Relaxed crystal structures

SnV2O6 (P-31m), relaxed in r2SCAN:
{"group": "P-31m", "cell": {"a": 4.873, "c": 4.545}, "sites": [["Sn", "1a", 0, 0, 0], ["V", "2d", "1/3", "2/3", 0.5], ["O", "6k", 0.3454, 0, 0.2658]]}

SnV2O6 (P42/mnm), relaxed in r2SCAN:
{"group": "P4_2/mnm", "cell": {"a": 4.543, "c": 9.182}, "sites": [["Sn", "2a", 0, 0, 0], ["V", "4e", 0, 0, 0.3361], ["O", "4f", 0.314, 0.314, 0], ["O", "8j", 0.2924, 0.2924, 0.3262]]}

V2Si2O7 (P-1), relaxed in r2SCAN:
{"group": "P-1", "cell": {"a": 4.642, "b": 5.098, "c": 5.313, "alpha": 105.57, "beta": 96.49, "gamma": 97.98}, "sites": [["V", "2i", 0.4904, 0.3246, 0.6916], ["Si", "2i", 0.0955, 0.7728, 0.7707], ["O", "1a", 0, 0, 0], ["O", "2i", 0.2248, 0.403, 0.3925], ["O", "2i", 0.2898, 0.9331, 0.6036], ["O", "2i", 0.2909, 0.5917, 0.9134]]}

GdI2Br (C2/m), relaxed in r2SCAN:
{"group": "C2/m", "cell": {"a": 7.729, "b": 12.878, "c": 7.65, "beta": 108.6}, "sites": [["Gd", "4g", 0, 0.1637, 0], ["I", "8j", 0.2457, 0.1737, 0.7553], ["Br", "4i", 0.201, 0, 0.2215]]}

YbI2 (P-3m1), relaxed in r2SCAN:
{"group": "P-3m1", "cell": {"a": 4.463, "c": 7.265}, "sites": [["Yb", "1a", 0, 0, 0], ["I", "2d", "1/3", "2/3", 0.2447]]}

MgCoF6 (R-3), relaxed in r2SCAN:
{"group": "R-3", "cell": {"a": 5.037, "c": 13.298}, "sites": [["Mg", "3a", 0, 0, 0], ["Co", "3b", 0, 0, 0.5], ["F", "18f", 0.0132, 0.3939, 0.2469]]}
